Relaxed structures from a DFT study of vanadium (V, which isn't a vacancy) on Ti's site in TiO2 (I41/amd)

They can include metastable forms and reference structures, such as a clean host or a free molecule. Learned potentials proposed many of the starting structures, and made any amorphous part.

A periodic cell (O108Ti53V, charge +1), relaxed in HSE06:
162
Lattice="-3.7593 7.5187 9.5863 -7.5187 3.7593 -9.5863 -13.1577 -1.8797 4.7931" pbc="T T T"
Ti -9.427 3.753 -7.197
O -11.282 3.755 -6.773
O -7.523 3.762 -6.747
O -13.162 3.758 -5.214
O -9.405 3.763 -5.209
Ti -15.045 3.766 -4.793
Ti -11.292 3.76 -4.788
Ti -7.533 3.751 -4.843
O -18.796 1.88 -4.37
O -15.037 1.883 -4.372
O -11.282 1.878 -4.373
O -3.753 1.882 -4.372
O -11.277 5.639 -4.375
O -7.518 1.916 -4.322
O -7.531 5.612 -4.288
O -18.8 3.756 -2.816
O -15.04 3.762 -2.814
O -11.269 3.76 -2.818
O -11.275 7.52 -2.818
O -7.527 3.839 -2.715
Ti -7.52 1.791 -2.37
Ti -18.773 1.868 -2.399
Ti -15.022 1.89 -2.394
Ti -11.268 1.88 -2.397
Ti -3.759 1.879 -2.396
V -7.418 5.537 -2.396
Ti -15.019 5.642 -2.393
Ti -11.229 5.64 -2.407
O -16.918 1.874 -1.979
O -13.152 1.883 -1.981
O -9.391 1.896 -1.978
O -5.646 1.898 -1.975
O -16.92 5.645 -1.971
O -13.146 5.64 -1.977
O -9.36 5.648 -1.989
O -7.492 5.65 -0.504
O -7.519 1.846 -0.407
O -18.797 1.894 -0.414
O -15.032 1.879 -0.423
O -11.272 1.88 -0.421
O -3.762 1.872 -0.421
O -18.806 5.605 -0.411
O -15.029 5.643 -0.419
O -11.254 5.641 -0.43
O -11.278 9.397 -0.418
Ti -16.919 1.877 -0.002
Ti -13.156 1.877 0
Ti -9.402 1.89 0.012
Ti -5.638 1.881 0.002
Ti -1.881 1.88 -0.003
Ti -16.928 5.642 -0.011
Ti -13.165 5.642 -0.018
Ti -20.689 5.652 0.028
Ti -9.413 5.651 -0.027
Ti -13.156 9.396 -0.001
Ti -9.402 9.401 -0.002
Ti -5.632 5.653 0.051
O -13.151 0 0.417
O -9.403 -0.009 0.42
O -5.639 -0.006 0.423
O -1.882 -0.002 0.422
O -16.884 3.759 0.408
O -13.139 3.764 0.415
O -9.365 3.767 0.411
O -5.655 3.759 0.415
O -16.918 7.512 0.422
O -13.146 7.516 0.42
O -9.379 7.517 0.419
O -16.936 1.886 1.976
O -13.156 1.883 1.972
O -9.406 1.882 1.972
O -5.634 1.879 1.98
O -1.881 1.879 1.975
O -20.686 5.599 1.99
O -16.934 5.631 1.979
O -13.153 5.639 1.975
O -9.391 5.641 1.969
O -5.642 5.642 1.955
O -16.921 9.392 1.981
O -13.157 9.397 1.979
O -9.409 9.398 1.979
Ti -13.159 0 2.393
Ti -9.402 -0.019 2.394
Ti -5.65 -0.017 2.395
Ti -5.629 3.735 2.4
Ti -16.829 3.759 2.371
Ti -13.115 3.765 2.381
Ti -9.373 3.762 2.389
Ti -20.679 7.468 2.408
Ti -16.918 7.508 2.398
Ti -13.16 7.512 2.395
Ti -9.388 7.509 2.395
O -18.877 3.766 2.715
O -15.041 0.009 2.813
O -11.281 -0.002 2.816
O -7.522 0.002 2.814
O -15.034 3.759 2.796
O -11.274 3.764 2.817
O -7.517 3.762 2.816
O -3.76 3.769 2.815
O -22.558 7.514 2.819
O -18.798 7.509 2.819
O -15.036 7.507 2.816
O -11.276 7.516 2.829
O -7.519 7.519 2.819
O -16.954 3.757 4.323
O -13.161 -0.001 4.371
O -9.401 -0.002 4.372
O -13.167 3.761 4.369
O -9.4 3.762 4.373
O -5.64 3.757 4.371
O -20.677 7.517 4.376
O -16.917 7.522 4.374
O -13.154 7.531 4.379
O -9.401 7.531 4.38
Ti -11.283 0.001 4.787
Ti -15.028 3.76 4.804
Ti -11.273 3.753 4.794
Ti -7.52 3.763 4.8
Ti -3.763 3.762 4.796
Ti -18.798 7.532 4.788
Ti -15.041 7.521 4.794
Ti -11.279 7.509 4.783
Ti -7.52 7.519 4.797
O -15.051 1.881 5.207
O -11.282 1.88 5.214
O -7.518 1.881 5.215
O -18.802 5.645 5.21
O -15.051 5.635 5.208
O -11.28 5.647 5.219
O -7.519 5.642 5.216
O -3.759 5.638 5.212
O -15.036 3.757 6.758
O -11.283 3.754 6.77
O -7.518 3.761 6.771
O -18.793 7.522 6.774
O -15.027 7.516 6.771
O -11.279 7.515 6.791
O -7.529 7.522 6.774
Ti -15.029 1.869 7.192
Ti -11.282 1.854 7.198
Ti -15.032 5.641 7.192
Ti -11.284 5.595 7.206
Ti -7.52 5.64 7.195
Ti -3.76 5.638 7.19
Ti -18.791 5.667 7.198
O -13.16 1.871 7.618
O -16.916 5.637 7.608
O -13.159 5.633 7.612
O -9.402 5.636 7.615
O -5.641 5.642 7.611
O -15.037 1.86 9.168
O -18.796 5.641 9.165
O -15.036 5.626 9.167
O -11.283 5.619 9.172
O -7.519 5.632 9.17
Ti -16.915 5.637 9.589
Ti -13.162 5.645 9.605
Ti -9.397 5.636 9.588
O -13.161 3.734 10.017
O -16.92 5.64 11.562
O -13.16 5.627 11.564

A periodic cell (O108Ti53V, net moment 1 μB), relaxed in HSE06:
162
Lattice="-3.7593 7.5187 9.5863 -7.5187 3.7593 -9.5863 -13.1577 -1.8797 4.7931" pbc="T T T"
Ti -9.401 3.775 -7.185
O -11.28 3.755 -6.77
O -7.522 3.764 -6.77
O -13.159 3.753 -5.214
O -9.401 3.757 -5.212
Ti -11.281 3.744 -4.789
Ti -15.039 3.756 -4.793
Ti -7.518 3.759 -4.794
O -18.801 1.88 -4.375
O -15.047 1.875 -4.377
O -11.281 1.873 -4.377
O -7.523 1.877 -4.375
O -3.759 1.878 -4.371
O -11.279 5.632 -4.377
O -7.518 5.638 -4.372
O -18.796 3.759 -2.815
O -15.039 3.756 -2.818
O -11.28 3.751 -2.82
O -7.515 3.756 -2.817
O -11.257 7.497 -2.81
Ti -18.797 1.869 -2.403
Ti -15.038 1.869 -2.399
Ti -11.278 1.88 -2.393
Ti -7.519 1.876 -2.398
Ti -3.759 1.879 -2.397
Ti -15.037 5.633 -2.398
Ti -11.275 5.646 -2.383
Ti -7.521 5.635 -2.397
O -16.92 1.877 -1.977
O -13.16 1.88 -1.977
O -9.398 1.878 -1.976
O -5.638 1.873 -1.978
O -16.917 5.645 -1.979
O -13.159 5.635 -1.974
O -9.395 5.62 -1.971
O -18.798 1.873 -0.42
O -15.04 1.878 -0.421
O -11.279 1.879 -0.42
O -7.517 1.879 -0.42
O -3.761 1.886 -0.419
O -18.797 5.639 -0.418
O -15.04 5.63 -0.42
O -11.279 5.637 -0.417
O -7.518 5.638 -0.417
O -11.302 9.397 -0.387
Ti -16.921 1.88 -0.002
Ti -13.163 1.893 0.001
Ti -9.399 1.882 0.001
Ti -5.641 1.883 0
Ti -1.885 1.885 0.001
Ti -20.673 5.642 0.004
Ti -16.917 5.64 -0.001
Ti -13.162 5.641 0
Ti -9.396 5.641 0.004
Ti -5.642 5.643 0
Ti -13.124 9.4 0.04
Ti -9.449 9.398 -0.026
O -13.158 0.004 0.418
O -9.394 -0.001 0.421
O -5.627 -0.002 0.416
O -1.891 0.008 0.423
O -16.919 3.758 0.419
O -13.158 3.76 0.419
O -9.397 3.758 0.423
O -5.638 3.76 0.422
O -16.908 7.52 0.413
O -13.172 7.512 0.422
O -9.404 7.517 0.418
O -16.921 1.879 1.977
O -13.16 1.883 1.975
O -9.395 1.88 1.978
O -5.639 1.879 1.978
O -1.884 1.884 1.983
O -20.694 5.638 1.978
O -16.925 5.64 1.975
O -13.16 5.636 1.98
O -9.395 5.639 1.979
O -5.638 5.642 1.977
O -16.916 9.398 1.966
O -13.156 9.398 1.971
O -9.411 9.398 1.974
Ti -13.154 -0.012 2.412
Ti -9.399 0.002 2.397
Ti -5.639 0.003 2.396
Ti -13.157 3.746 2.403
Ti -16.92 3.757 2.396
Ti -9.395 3.761 2.399
Ti -5.632 3.764 2.398
Ti -20.744 7.516 2.404
Ti -16.945 7.514 2.4
Ti -13.17 7.499 2.403
Ti -9.402 7.526 2.393
O -15.039 0.005 2.821
O -11.275 0.018 2.822
O -7.519 -0.004 2.815
O -18.799 3.762 2.816
O -15.04 3.761 2.817
O -11.276 3.76 2.817
O -7.514 3.76 2.819
O -3.758 3.764 2.821
O -22.607 7.519 2.804
O -18.812 7.522 2.811
O -15.044 7.519 2.817
O -11.281 7.516 2.816
O -7.518 7.524 2.818
O -13.159 0 4.378
O -9.397 -0.001 4.376
O -16.919 3.759 4.373
O -13.159 3.755 4.373
O -9.397 3.756 4.376
O -5.633 3.763 4.378
O -20.702 7.516 4.358
O -16.929 7.516 4.368
O -13.163 7.513 4.372
O -9.399 7.521 4.373
Ti -11.276 -0.001 4.797
Ti -3.751 3.726 4.808
Ti -15.04 3.761 4.791
Ti -11.274 3.759 4.793
Ti -7.511 3.759 4.791
Ti -18.82 7.518 4.772
Ti -15.047 7.515 4.786
Ti -11.277 7.52 4.788
Ti -7.514 7.518 4.789
O -15.039 1.882 5.216
O -11.278 1.88 5.216
O -7.516 1.879 5.214
O -18.805 5.641 5.211
O -15.043 5.638 5.212
O -11.282 5.638 5.211
O -7.528 5.639 5.205
O -3.767 5.639 5.264
O -15.038 3.763 6.771
O -11.282 3.761 6.771
O -7.503 3.762 6.772
O -18.801 7.518 6.767
O -15.042 7.517 6.769
O -11.28 7.517 6.769
O -7.503 7.514 6.772
V -3.86 5.637 7.128
Ti -15.038 1.89 7.193
Ti -11.28 1.876 7.189
Ti -18.797 5.644 7.19
Ti -15.051 5.644 7.191
Ti -11.306 5.638 7.186
Ti -7.571 5.637 7.183
O -13.159 1.882 7.612
O -16.917 5.64 7.613
O -13.159 5.642 7.611
O -9.396 5.64 7.591
O -5.574 5.639 7.56
O -7.497 5.638 9.128
O -15.039 1.883 9.171
O -18.792 5.634 9.169
O -15.038 5.636 9.169
O -11.269 5.637 9.162
Ti -13.152 5.637 9.595
Ti -9.385 5.638 9.59
Ti -16.91 5.671 9.602
O -13.164 3.76 10.004
O -13.175 5.64 11.563
O -16.897 5.659 11.57

A periodic cell (O108Ti53V, charge -1, net moment 2 μB), relaxed in HSE06:
162
Lattice="-3.7593 7.5187 9.5863 -7.5187 3.7593 -9.5863 -13.1577 -1.8797 4.7931" pbc="T T T"
Ti -9.4 3.75 -7.196
O -11.279 3.756 -6.779
O -7.517 3.762 -6.773
O -13.16 3.742 -5.216
O -9.395 3.742 -5.218
Ti -15.038 3.758 -4.793
Ti -11.278 3.751 -4.798
Ti -7.52 3.758 -4.797
O -18.788 1.884 -4.373
O -15.033 1.877 -4.374
O -11.274 1.862 -4.382
O -7.515 1.875 -4.375
O -3.756 1.883 -4.372
O -11.277 5.608 -4.402
O -7.522 5.635 -4.373
O -11.277 3.737 -2.832
O -18.802 3.761 -2.814
O -15.051 3.757 -2.819
O -7.513 3.754 -2.82
O -11.278 7.438 -2.834
Ti -18.795 1.872 -2.403
Ti -15.036 1.876 -2.398
Ti -11.277 1.88 -2.403
Ti -7.517 1.875 -2.398
Ti -3.758 1.88 -2.394
Ti -15.039 5.637 -2.395
Ti -11.278 5.644 -2.398
Ti -7.519 5.635 -2.396
O -16.92 1.88 -1.977
O -13.16 1.883 -1.985
O -9.396 1.874 -1.979
O -5.641 1.881 -1.973
O -16.923 5.637 -1.974
O -13.167 5.615 -1.974
O -9.39 5.613 -1.972
O -18.797 1.878 -0.42
O -15.041 1.895 -0.423
O -11.276 1.896 -0.425
O -7.52 1.882 -0.419
O -3.764 1.878 -0.414
O -18.802 5.638 -0.415
O -15.044 5.646 -0.417
O -11.277 5.644 -0.421
O -7.515 5.64 -0.416
O -11.278 9.399 -0.368
Ti -16.92 1.883 -0.001
Ti -13.159 1.89 -0.004
Ti -9.402 1.883 -0.001
Ti -5.642 1.881 0.004
Ti -1.882 1.881 0.003
Ti -20.682 5.643 0.006
Ti -16.921 5.644 0.002
Ti -13.16 5.644 -0.002
Ti -9.4 5.642 0
Ti -5.641 5.64 0.005
Ti -13.125 9.399 -0.016
Ti -9.435 9.398 -0.017
O -13.158 0.032 0.393
O -9.404 0.004 0.42
O -5.647 0.001 0.421
O -1.886 0.004 0.418
O -16.92 3.761 0.421
O -13.159 3.776 0.416
O -9.395 3.762 0.422
O -5.639 3.759 0.424
O -16.926 7.518 0.421
O -13.166 7.519 0.419
O -9.389 7.515 0.422
O -16.925 1.884 1.976
O -13.158 1.904 1.964
O -9.394 1.885 1.976
O -5.642 1.879 1.98
O -1.88 1.88 1.979
O -20.675 5.633 1.979
O -16.92 5.639 1.979
O -13.156 5.645 1.977
O -9.398 5.639 1.979
O -5.639 5.638 1.982
O -16.92 9.398 1.98
O -13.155 9.399 1.98
O -9.399 9.398 1.982
Ti -13.159 -0.005 2.397
Ti -9.4 0.001 2.397
Ti -5.64 -0.005 2.396
Ti -16.917 3.759 2.399
Ti -13.156 3.758 2.395
Ti -9.392 3.762 2.4
Ti -5.628 3.758 2.404
Ti -20.706 7.519 2.412
Ti -16.929 7.519 2.403
Ti -13.161 7.521 2.394
Ti -9.391 7.524 2.396
O -15.047 0.028 2.823
O -11.272 0.028 2.823
O -7.52 0.007 2.816
O -18.796 3.758 2.821
O -15.038 3.765 2.819
O -11.275 3.765 2.82
O -7.517 3.764 2.822
O -3.761 3.756 2.813
O -22.538 7.518 2.827
O -18.795 7.519 2.82
O -15.037 7.519 2.815
O -11.275 7.52 2.817
O -7.517 7.517 2.822
O -13.158 0 4.376
O -9.396 -0.003 4.377
O -16.916 3.755 4.376
O -13.157 3.755 4.375
O -9.397 3.757 4.378
O -5.638 3.752 4.379
O -20.669 7.515 4.382
O -16.915 7.509 4.374
O -13.155 7.509 4.372
O -9.396 7.516 4.377
Ti -11.279 0.002 4.794
Ti -3.761 3.745 4.824
Ti -15.038 3.76 4.798
Ti -11.279 3.762 4.795
Ti -7.518 3.763 4.799
Ti -18.812 7.516 4.789
Ti -15.042 7.514 4.789
Ti -11.28 7.515 4.789
Ti -7.519 7.517 4.797
O -15.038 1.88 5.217
O -11.276 1.881 5.216
O -7.513 1.878 5.213
O -18.791 5.636 5.217
O -15.035 5.632 5.215
O -11.274 5.637 5.214
O -7.509 5.639 5.218
O -3.76 5.64 5.217
O -15.041 3.757 6.774
O -11.283 3.759 6.773
O -7.527 3.754 6.773
O -18.803 7.518 6.774
O -15.039 7.512 6.77
O -11.28 7.517 6.771
O -7.524 7.524 6.774
V -3.76 5.64 7.144
Ti -15.047 1.877 7.196
Ti -11.284 1.877 7.193
Ti -18.783 5.64 7.197
Ti -15.042 5.64 7.197
Ti -11.272 5.637 7.199
Ti -7.491 5.639 7.207
O -13.161 1.882 7.614
O -16.919 5.642 7.607
O -13.161 5.637 7.614
O -9.405 5.638 7.615
O -5.66 5.638 7.62
O -15.04 1.872 9.172
O -18.795 5.645 9.172
O -15.041 5.645 9.172
O -11.285 5.639 9.171
O -7.529 5.64 9.176
Ti -13.158 5.638 9.589
Ti -9.388 5.638 9.582
Ti -16.917 5.657 9.615
O -13.169 3.759 10.01
O -16.918 5.721 11.546
O -13.157 5.645 11.566

A periodic cell (O108Ti53V, charge +1), relaxed in DD-r2SCAN (16.6% exact exchange):
162
Lattice="-3.7584 7.5168 9.5413 -7.5168 3.7584 -9.5413 -13.1544 -1.8792 4.7706" pbc="T T T"
Ti -9.422 3.754 -7.163
O -11.279 3.755 -6.747
O -7.521 3.763 -6.724
O -13.159 3.758 -5.182
O -9.402 3.765 -5.178
Ti -7.53 3.75 -4.813
Ti -15.041 3.765 -4.77
Ti -11.288 3.759 -4.766
O -18.792 1.88 -4.356
O -15.034 1.883 -4.358
O -11.279 1.879 -4.359
O -3.753 1.883 -4.358
O -11.276 5.638 -4.362
O -7.516 1.913 -4.313
O -7.528 5.615 -4.277
O -18.795 3.757 -2.796
O -15.037 3.762 -2.793
O -11.265 3.76 -2.797
O -11.27 7.518 -2.798
O -7.525 3.838 -2.709
Ti -7.518 1.803 -2.361
Ti -18.773 1.871 -2.388
Ti -15.021 1.889 -2.383
Ti -11.268 1.88 -2.386
Ti -3.76 1.88 -2.385
Ti -15.018 5.641 -2.383
Ti -11.233 5.639 -2.397
V -7.43 5.551 -2.385
O -16.914 1.874 -1.976
O -13.15 1.884 -1.978
O -9.39 1.898 -1.975
O -5.646 1.901 -1.973
O -16.915 5.645 -1.969
O -13.141 5.64 -1.977
O -9.351 5.647 -1.99
O -7.495 5.648 -0.493
O -7.518 1.848 -0.399
O -18.794 1.896 -0.405
O -15.03 1.879 -0.413
O -11.27 1.879 -0.412
O -3.762 1.874 -0.412
O -18.8 5.605 -0.402
O -15.024 5.642 -0.411
O -11.25 5.639 -0.424
O -11.275 9.395 -0.41
Ti -16.915 1.878 -0.002
Ti -13.153 1.878 -0.001
Ti -9.4 1.888 0.011
Ti -5.637 1.881 0.003
Ti -1.881 1.881 -0.003
Ti -20.683 5.648 0.024
Ti -16.922 5.641 -0.01
Ti -13.159 5.641 -0.017
Ti -9.407 5.649 -0.023
Ti -13.154 9.394 -0.001
Ti -9.4 9.399 -0.001
O -13.148 0 0.409
O -9.401 -0.01 0.412
O -5.638 -0.005 0.414
O -1.881 -0.001 0.413
O -16.882 3.759 0.4
O -13.136 3.763 0.405
O -9.364 3.765 0.404
O -5.655 3.76 0.406
O -16.913 7.511 0.413
O -13.141 7.515 0.411
O -9.377 7.516 0.41
O -16.935 1.887 1.974
O -13.154 1.883 1.97
O -9.404 1.881 1.971
O -5.633 1.88 1.977
O -1.882 1.879 1.972
O -20.681 5.592 1.991
O -16.933 5.631 1.976
O -13.15 5.638 1.971
O -9.389 5.64 1.966
O -5.642 5.641 1.954
O -16.918 9.391 1.979
O -13.154 9.395 1.976
O -9.408 9.396 1.977
Ti -13.157 0.001 2.382
Ti -9.4 -0.016 2.384
Ti -5.648 -0.013 2.384
Ti -5.631 3.739 2.389
Ti -16.837 3.759 2.362
Ti -13.118 3.764 2.371
Ti -9.375 3.761 2.379
Ti -20.674 7.474 2.398
Ti -16.914 7.509 2.387
Ti -13.157 7.512 2.384
Ti -9.388 7.511 2.385
O -18.872 3.766 2.71
O -15.039 0.01 2.793
O -11.279 -0.001 2.796
O -7.521 0.003 2.795
O -15.034 3.76 2.778
O -11.272 3.764 2.797
O -7.516 3.761 2.797
O -3.759 3.77 2.795
O -22.552 7.511 2.799
O -18.794 7.506 2.799
O -15.033 7.506 2.796
O -11.274 7.514 2.808
O -7.518 7.519 2.8
O -16.947 3.757 4.314
O -13.159 0 4.358
O -9.399 -0.001 4.359
O -13.164 3.761 4.354
O -9.398 3.762 4.36
O -5.639 3.758 4.357
O -20.672 7.517 4.363
O -16.913 7.52 4.36
O -13.152 7.529 4.365
O -9.399 7.529 4.366
Ti -11.28 0.001 4.765
Ti -18.784 3.771 4.815
Ti -15.026 3.76 4.78
Ti -11.271 3.754 4.771
Ti -7.518 3.763 4.777
Ti -3.762 3.762 4.773
Ti -18.793 7.529 4.767
Ti -15.037 7.52 4.771
Ti -11.277 7.509 4.763
Ti -7.519 7.518 4.775
O -15.047 1.882 5.177
O -11.28 1.881 5.183
O -7.517 1.882 5.184
O -18.799 5.643 5.179
O -15.047 5.634 5.178
O -11.278 5.647 5.188
O -7.518 5.641 5.185
O -3.758 5.637 5.182
O -15.032 3.757 6.734
O -11.281 3.754 6.746
O -7.516 3.761 6.746
O -18.789 7.52 6.748
O -15.024 7.516 6.746
O -7.528 7.521 6.75
O -11.277 7.516 6.765
Ti -15.028 1.871 7.158
Ti -11.279 1.858 7.163
Ti -15.03 5.64 7.159
Ti -11.281 5.601 7.171
Ti -7.518 5.639 7.161
Ti -3.759 5.638 7.157
Ti -18.788 5.663 7.164
O -13.157 1.871 7.577
O -16.913 5.636 7.566
O -13.156 5.633 7.571
O -9.401 5.636 7.572
O -5.639 5.641 7.568
O -15.033 1.859 9.133
O -18.792 5.639 9.13
O -15.032 5.624 9.132
O -11.281 5.619 9.137
O -7.517 5.631 9.134
Ti -16.912 5.636 9.544
Ti -9.395 5.636 9.543
Ti -13.159 5.642 9.559
O -13.156 3.732 9.967
O -16.916 5.639 11.516
O -13.157 5.624 11.519

A periodic cell (O108Ti53V, net moment 1 μB), relaxed in DD-r2SCAN (16.6% exact exchange):
162
Lattice="-3.7584 7.5168 9.5413 -7.5168 3.7584 -9.5413 -13.1544 -1.8792 4.7706" pbc="T T T"
Ti -9.397 3.774 -7.15
O -11.276 3.756 -6.744
O -7.518 3.764 -6.744
O -13.154 3.753 -5.181
O -9.397 3.757 -5.179
Ti -11.277 3.745 -4.765
Ti -15.034 3.756 -4.769
Ti -7.515 3.759 -4.77
O -18.795 1.881 -4.361
O -15.042 1.876 -4.362
O -11.277 1.874 -4.362
O -7.52 1.878 -4.36
O -3.756 1.878 -4.356
O -11.275 5.632 -4.361
O -7.515 5.637 -4.358
O -18.79 3.759 -2.793
O -15.034 3.757 -2.797
O -11.276 3.752 -2.798
O -7.511 3.756 -2.796
O -11.253 7.497 -2.788
Ti -18.791 1.87 -2.39
Ti -15.033 1.87 -2.386
Ti -11.274 1.88 -2.38
Ti -7.516 1.876 -2.385
Ti -3.756 1.879 -2.384
Ti -15.031 5.632 -2.386
Ti -11.271 5.645 -2.371
Ti -7.518 5.635 -2.384
O -16.914 1.877 -1.974
O -13.156 1.88 -1.973
O -9.394 1.878 -1.972
O -5.635 1.873 -1.974
O -16.911 5.645 -1.975
O -13.154 5.635 -1.97
O -9.392 5.619 -1.968
O -18.792 1.874 -0.411
O -15.035 1.878 -0.411
O -11.275 1.879 -0.409
O -7.514 1.879 -0.41
O -3.759 1.887 -0.409
O -18.791 5.639 -0.408
O -15.034 5.629 -0.41
O -11.275 5.637 -0.406
O -7.515 5.637 -0.407
O -11.298 9.395 -0.381
Ti -16.916 1.881 -0.001
Ti -13.158 1.892 0.002
Ti -9.395 1.882 0.003
Ti -5.638 1.883 0.001
Ti -1.883 1.885 0.003
Ti -20.667 5.641 0.005
Ti -16.911 5.64 0
Ti -13.157 5.641 0.002
Ti -9.393 5.641 0.005
Ti -13.122 9.398 0.039
Ti -9.446 9.396 -0.025
O -13.154 0.005 0.411
O -9.39 0.001 0.413
O -5.625 0 0.409
O -1.889 0.008 0.416
O -16.913 3.758 0.412
O -13.153 3.76 0.412
O -9.394 3.758 0.415
O -5.635 3.76 0.414
O -16.903 7.519 0.406
O -13.168 7.512 0.414
O -9.4 7.516 0.41
O -16.916 1.88 1.976
O -13.155 1.884 1.974
O -9.391 1.881 1.976
O -5.636 1.88 1.977
O -1.882 1.885 1.982
O -20.688 5.637 1.977
O -16.919 5.64 1.973
O -13.156 5.635 1.979
O -9.391 5.639 1.978
O -5.635 5.641 1.975
O -16.911 9.396 1.966
O -13.152 9.397 1.971
O -9.408 9.396 1.972
Ti -13.15 -0.011 2.401
Ti -9.395 0.003 2.387
Ti -5.636 0.004 2.386
Ti -13.152 3.747 2.392
Ti -16.914 3.757 2.386
Ti -9.391 3.761 2.389
Ti -5.629 3.764 2.388
Ti -20.736 7.515 2.393
Ti -16.938 7.514 2.389
Ti -13.165 7.5 2.393
Ti -9.398 7.525 2.383
O -15.034 0.006 2.802
O -11.271 0.019 2.803
O -7.516 -0.003 2.796
O -18.793 3.762 2.797
O -15.035 3.761 2.798
O -11.272 3.76 2.799
O -7.511 3.76 2.8
O -3.755 3.765 2.802
O -22.602 7.519 2.784
O -18.808 7.521 2.791
O -15.04 7.518 2.798
O -11.278 7.516 2.797
O -7.515 7.523 2.799
O -20.696 7.515 4.345
O -13.154 0.001 4.366
O -9.393 0 4.363
O -16.914 3.759 4.36
O -13.154 3.756 4.361
O -9.393 3.756 4.363
O -5.63 3.763 4.366
O -16.925 7.516 4.356
O -13.159 7.513 4.36
O -9.396 7.52 4.361
Ti -11.272 0 4.776
Ti -3.749 3.729 4.787
Ti -18.794 3.763 4.772
Ti -15.035 3.761 4.77
Ti -11.27 3.759 4.772
Ti -7.508 3.759 4.77
Ti -18.816 7.517 4.751
Ti -15.043 7.514 4.765
Ti -11.274 7.519 4.766
Ti -7.512 7.518 4.768
O -15.034 1.883 5.186
O -11.274 1.881 5.186
O -7.513 1.879 5.184
O -18.799 5.641 5.18
O -15.038 5.638 5.182
O -11.278 5.638 5.181
O -7.524 5.638 5.175
O -3.763 5.638 5.231
O -15.032 3.763 6.747
O -11.277 3.761 6.747
O -7.499 3.762 6.748
O -18.795 7.517 6.743
O -15.037 7.516 6.745
O -11.275 7.516 6.745
O -7.499 7.513 6.748
V -3.853 5.637 7.098
Ti -15.033 1.89 7.16
Ti -11.275 1.877 7.156
Ti -18.791 5.643 7.157
Ti -15.044 5.643 7.159
Ti -11.299 5.638 7.154
Ti -7.564 5.637 7.15
O -5.574 5.639 7.521
O -13.154 1.882 7.571
O -16.911 5.64 7.572
O -13.155 5.642 7.57
O -9.392 5.639 7.551
O -15.033 1.884 9.135
O -18.787 5.633 9.134
O -15.032 5.636 9.134
O -11.265 5.637 9.127
O -7.495 5.638 9.095
Ti -9.382 5.638 9.546
Ti -13.148 5.637 9.55
Ti -16.904 5.669 9.557
O -13.159 3.76 9.951
O -13.17 5.639 11.517
O -16.892 5.657 11.524
